Crystal record: Zr2Ru (I4/mmm)

Zr2Ru was modelled from Ti2Ru (I4/mmm; itself a constructed crystal) by replacing Ti by Zr.

How was it computed?
Our DFT code relaxed the cell in r2SCAN, with our DFT code's soft PAW datasets, plane waves to 500 eV, Gaussian smearing of 0.1 eV. A copy was also relaxed with PBEsol (our DFT code).

Computing times, on virtual CPUs of a shared AMD EPYC server
Method | k-points | One run
r2SCAN (our DFT code) | 13×13×13 | 43 s on 1 CPU
PBEsol (our DFT code) | 13×13×13 | 21 s on 1 CPU
SCAN (VASP) | 13×13×13 | not given
HSE06 (our DFT code) | 11×11×11 | 35 s on 6 CPUs
One run is the wall time to compute the 3-atom cell from scratch, at fixed geometry with those k-points, plus any analysis of its bands, orbitals and charges, which differs between methods.

The plasma energy is the unscreened one, from the bands' slopes on the Fermi surface, which was sampled on a fine grid of its own, and not on the k-mesh. It is not the plasmon's energy, which is shifted by transitions between bands. Among metals that have been measured, Drude fits to optical data mostly come within 10% of such values for simple and noble metals. They are up to about 40% lower for transition metals and their compounds, and lower still for strongly correlated ones. The mean over directions is a root mean square, and can be far from the value in any one direction: here the values in the basal plane and along c differ by a factor of up to 1.7. The resistivity is only the part that phonons cause in a perfect, ordered crystal, by the Boltzmann equation with harmonic phonons and no thermal expansion. In tests, half of 74 compounds measured 1.1 to 2 times r2SCAN's value, or 1.2 to 2.1 times PBEsol's, in part from their defects. A quarter measured more, carbides often several times as much, and a few about a third less than was computed. The mean over directions is the inverse of the mean conductivity, and is near a polycrystal's value.

Where are the atoms?
The crystal is tetragonal (I4/mmm). Its primitive cell in extended XYZ format, in Å:
3
Lattice="0 -3.2893 0 -3.2893 0 0 1.6446 -1.6446 -5.2873" pbc="T T T"
Zr -1.645 -1.645 -1.605
Zr 0 -3.289 -3.682
Ru 0 0 0

What does the calculation predict?
Method | Formation energy (eV/atom) | Volume per atom (Å³) | Resistivity from phonons at 300 K (mean over directions), in μΩ cm | Drude plasma energy (mean over directions), in eV
r2SCAN | −0.449 | 19.07 | 26.1 | 4.53
PBEsol | −0.407 | 18.46 | 22.4 | 4.67

It has no band gap in r2SCAN, and the states at the Fermi level are mainly Zr d and Ru d. It has none in HSE06 either.

What is known of its stability?
At 0 K, r2SCAN finds no imaginary vibration in a supercell of 192 atoms.